Relaxed structures: Fm-3m PbSe(100) on R-3m BaSiF6(10-10)

5 cells of PbSe(100) on 2 of BaSiF6(10-10), with [031] along [1-213]; the film is strained by +3.8% and +1.0% in the plane and −0.5% along its normal. The learned potential PET-MAD placed the film on the substrate, for up to three pairs of terminations. DFT then relaxed up to 6 Å on each side of the interface, with the rest of the substrate held and the rest of the film rigid, and the same atoms of each slab alone.

The interface (18 Ba, 108 F, 40 Pb, 40 Se and 18 Si atoms), relaxed in r2SCAN+rVV10:
224
Lattice="6.9385 7.1311 0 -6.9385 7.1311 0 0 0 56" pbc="T T F"
F -2.319 7.128 6.555
F 4.619 7.128 6.555
F -0.245 1.175 7.212
F -0.235 5.965 7.214
F -0.245 8.306 7.212
F -0.235 13.097 7.214
Si -1.248 7.133 7.848
Si 5.69 7.133 7.848
Ba -4.761 7.133 8.029
Ba 2.178 7.133 8.029
F -2.25 5.926 8.578
F 4.688 5.926 8.578
F -2.258 8.334 8.576
F 4.68 8.334 8.576
F 0.153 3.567 8.678
F 0.153 10.698 8.678
F 2.195 2.389 9.214
F 2.198 4.743 9.213
F 2.195 9.521 9.214
F 2.198 11.874 9.213
F -0.284 7.136 9.293
F 6.655 7.136 9.293
Ba -2.217 3.567 9.994
Si 1.205 3.567 9.958
Ba -2.217 10.698 9.994
Si 1.205 10.698 9.958
F 0.265 2.373 10.716
F 0.264 4.763 10.715
F -4.483 7.131 10.715
F 2.455 7.131 10.715
F 0.265 9.504 10.716
F 0.264 11.894 10.715
F 2.275 3.567 11.277
F 2.275 10.698 11.277
F -2.479 5.947 11.393
F 4.459 5.947 11.393
F -2.481 8.313 11.392
F 4.457 8.313 11.392
Si -3.473 7.131 12.087
Ba -0.015 7.134 12.055
Si 3.466 7.131 12.087
Ba 6.924 7.134 12.055
F -2.156 3.565 12.772
F -4.469 5.944 12.77
F 2.47 5.944 12.77
F -4.469 8.319 12.77
F 2.47 8.319 12.77
F -2.156 10.697 12.772
F -0.157 2.378 13.457
F -0.157 4.753 13.457
F -2.47 7.131 13.456
F 4.469 7.131 13.456
F -0.157 9.509 13.457
F -0.157 11.884 13.457
Si -1.156 3.565 14.143
Ba 2.313 3.566 14.143
Si -1.156 10.697 14.143
Ba 2.313 10.697 14.143
F -2.156 2.378 14.829
F -2.156 4.753 14.829
F -6.782 7.131 14.83
F 0.157 7.131 14.83
F -2.156 9.509 14.829
F -2.156 11.884 14.829
F -0.157 3.565 15.514
F -4.782 5.944 15.516
F 2.156 5.944 15.516
F -4.782 8.319 15.516
F 2.156 8.319 15.516
F -0.157 10.697 15.514
Si -5.782 7.131 16.202
Ba -2.313 7.131 16.202
Si 1.156 7.131 16.202
Ba 4.626 7.131 16.202
F 0.157 1.188 16.887
F 2.47 3.566 16.889
F 0.157 5.944 16.887
F 0.157 8.319 16.887
F 2.47 10.697 16.889
F 0.157 13.075 16.887
F -2.47 4.753 17.575
F 4.469 4.753 17.575
F -4.782 7.131 17.573
F 2.156 7.131 17.573
F -2.47 9.509 17.575
F 4.469 9.509 17.575
Si -3.469 3.566 18.26
Ba 0 3.566 18.26
Si 3.469 3.566 18.26
Ba 0 10.697 18.26
F -4.469 4.753 18.946
F 2.47 4.753 18.946
F -2.156 7.131 18.948
F 4.783 7.131 18.948
F -4.469 9.509 18.946
F 2.47 9.509 18.946
F -0.157 1.188 19.633
F -2.47 3.565 19.631
F -0.157 5.944 19.633
F -0.157 8.319 19.633
F -2.47 10.697 19.631
F -0.157 13.075 19.633
Ba -4.619 7.128 20.317
Si -1.155 7.135 20.323
Ba 2.31 7.132 20.337
Si 5.782 7.132 20.317
F -2.154 5.951 21.014
F 4.788 5.95 21.01
F -2.161 8.325 20.984
F 4.786 8.318 20.999
F 0.055 3.539 21.124
F 0.042 10.655 21.138
F 2.046 11.861 21.645
F 2.059 2.359 21.734
F 2.063 4.747 21.655
F -0.156 7.143 21.695
F 6.791 7.147 21.691
F 2.057 9.473 21.718
Ba -2.399 3.572 22.387
Ba -2.393 10.689 22.385
Si 1.116 3.582 22.451
Si 1.12 10.687 22.455
F -4.332 6.995 23.025
F 2.564 7.118 23.097
F 0.126 2.417 23.22
F 0.123 4.778 23.157
F 0.146 9.524 23.237
F 0.136 11.889 23.169
F 2.172 3.634 23.726
F -2.367 8.286 23.677
F 2.188 10.73 23.724
F 4.541 5.899 23.767
F 4.559 8.323 23.751
F -2.363 5.88 23.868
Ba -6.803 7.152 24.358
Si -3.385 7.142 24.45
Ba 0.13 7.113 24.472
Si 3.572 7.119 24.484
F -4.402 8.369 24.951
F -4.377 6.014 25.204
F 2.571 5.97 25.171
F 2.611 8.328 25.165
F 4.658 7.134 25.773
F -2.352 7.276 25.775
Pb -3.031 5.345 28.028
Se -0.051 6.454 27.98
Se -1.454 2.205 28.083
Pb 1.291 3.85 28.096
Pb 2.7 8.153 28.071
Se 1.264 10.715 28.05
Se 4.073 4.97 28.152
Se -4.378 7.907 28.2
Pb -1.596 9.506 28.164
Pb -0.232 13.821 28.265
Pb -1.543 2.372 30.99
Se 1.25 3.684 31
Se -2.904 5.106 30.968
Pb 3.999 5.162 31.037
Pb -0.117 6.59 30.972
Se 2.651 7.947 31.02
Se -1.507 9.347 31.028
Pb 1.271 10.829 30.974
Pb -4.314 8.002 31.052
Se -0.142 13.632 31.063
Se -1.535 2.259 34.173
Pb 1.241 3.686 34.173
Pb -2.922 5.112 34.173
Se 4.016 5.112 34.173
Se -0.147 6.538 34.173
Se -4.31 7.964 34.173
Pb 2.629 7.964 34.173
Pb -1.534 9.39 34.173
Se 1.241 10.817 34.173
Pb -0.147 13.669 34.173
Pb -1.535 2.259 37.23
Se 1.241 3.686 37.23
Se -2.922 5.112 37.23
Pb 4.016 5.112 37.23
Pb -0.147 6.538 37.23
Pb -4.31 7.964 37.23
Se 2.629 7.964 37.23
Se -1.534 9.39 37.23
Pb 1.241 10.817 37.23
Se -0.147 13.669 37.23
Se -1.535 2.259 40.288
Pb 1.241 3.686 40.288
Pb -2.922 5.112 40.288
Se 4.016 5.112 40.288
Se -0.147 6.538 40.288
Se -4.31 7.964 40.288
Pb 2.629 7.964 40.288
Pb -1.534 9.39 40.288
Se 1.241 10.817 40.288
Pb -0.147 13.669 40.288
Pb -1.535 2.259 43.345
Se 1.241 3.686 43.345
Se -2.922 5.112 43.345
Pb 4.016 5.112 43.345
Pb -0.147 6.538 43.345
Pb -4.31 7.964 43.345
Se 2.629 7.964 43.345
Se -1.534 9.39 43.345
Pb 1.241 10.817 43.345
Se -0.147 13.669 43.345
Se -1.524 2.18 46.531
Pb 1.242 3.674 46.54
Se 4.027 5.032 46.531
Pb -2.922 5.1 46.54
Se -0.136 6.459 46.531
Se -4.299 7.885 46.531
Pb 2.629 7.953 46.54
Pb -1.534 9.379 46.54
Se 1.252 10.737 46.531
Pb -0.146 13.658 46.54
Pb -1.566 2.398 49.397
Se 1.266 3.54 49.423
Se -2.898 4.967 49.423
Pb 3.984 5.25 49.397
Pb -0.179 6.677 49.397
Se 2.653 7.819 49.423
Pb -4.342 8.103 49.397
Se -1.51 9.245 49.423
Pb 1.209 10.955 49.397
Se -0.122 13.524 49.423

The strained slab of Fm-3m PbSe(100) alone (40 Pb and 40 Se atoms), relaxed in r2SCAN+rVV10:
80
Lattice="6.9385 7.1311 0 -6.9385 7.1311 0 0 0 34.56" pbc="T T F"
Se -1.554 2.152 6.607
Se 3.995 5.005 6.607
Se -0.167 6.431 6.607
Se -4.33 7.857 6.607
Se 1.22 10.71 6.607
Pb 1.222 3.845 6.668
Pb -2.942 5.27 6.669
Pb 2.61 8.124 6.67
Pb -1.554 9.551 6.67
Pb -0.165 13.828 6.668
Pb -1.56 2.303 9.514
Se 1.224 3.643 9.54
Se -2.938 5.068 9.541
Pb 3.991 5.156 9.513
Pb -0.172 6.583 9.514
Se 2.612 7.92 9.542
Pb -4.334 8.009 9.514
Se -1.551 9.348 9.542
Pb 1.217 10.86 9.514
Se -0.163 13.626 9.541
Se -1.553 2.283 12.698
Pb 1.222 3.709 12.698
Pb -2.941 5.136 12.698
Se 3.997 5.136 12.698
Se -0.166 6.562 12.698
Se -4.329 7.988 12.698
Pb 2.61 7.988 12.698
Pb -1.553 9.414 12.698
Se 1.222 10.841 12.698
Pb -0.166 13.693 12.698
Pb -1.553 2.283 15.755
Se 1.222 3.709 15.755
Se -2.941 5.136 15.755
Pb 3.997 5.136 15.755
Pb -0.166 6.562 15.755
Pb -4.329 7.988 15.755
Se 2.61 7.988 15.755
Se -1.553 9.414 15.755
Pb 1.222 10.841 15.755
Se -0.166 13.693 15.755
Se -1.553 2.283 18.812
Pb 1.222 3.709 18.812
Pb -2.941 5.136 18.812
Se 3.997 5.136 18.812
Se -0.166 6.562 18.812
Se -4.329 7.988 18.812
Pb 2.61 7.988 18.812
Pb -1.553 9.414 18.812
Se 1.222 10.841 18.812
Pb -0.166 13.693 18.812
Pb -1.553 2.283 21.869
Se 1.222 3.709 21.869
Se -2.941 5.136 21.869
Pb 3.997 5.136 21.869
Pb -0.166 6.562 21.869
Pb -4.329 7.988 21.869
Se 2.61 7.988 21.869
Se -1.553 9.414 21.869
Pb 1.222 10.841 21.869
Se -0.166 13.693 21.869
Se -1.543 2.204 25.056
Pb 1.223 3.698 25.064
Pb -2.941 5.124 25.064
Se 4.008 5.056 25.056
Se -0.155 6.483 25.056
Se -4.318 7.909 25.056
Pb 2.61 7.977 25.064
Pb -1.553 9.403 25.064
Se 1.233 10.761 25.056
Pb -0.165 13.681 25.064
Pb -1.585 2.422 27.921
Se 1.247 3.564 27.948
Se -2.916 4.991 27.948
Pb 3.966 5.274 27.921
Pb -0.198 6.701 27.921
Se 2.634 7.843 27.948
Pb -4.361 8.127 27.921
Se -1.529 9.269 27.948
Pb 1.19 10.979 27.921
Se -0.141 13.548 27.948
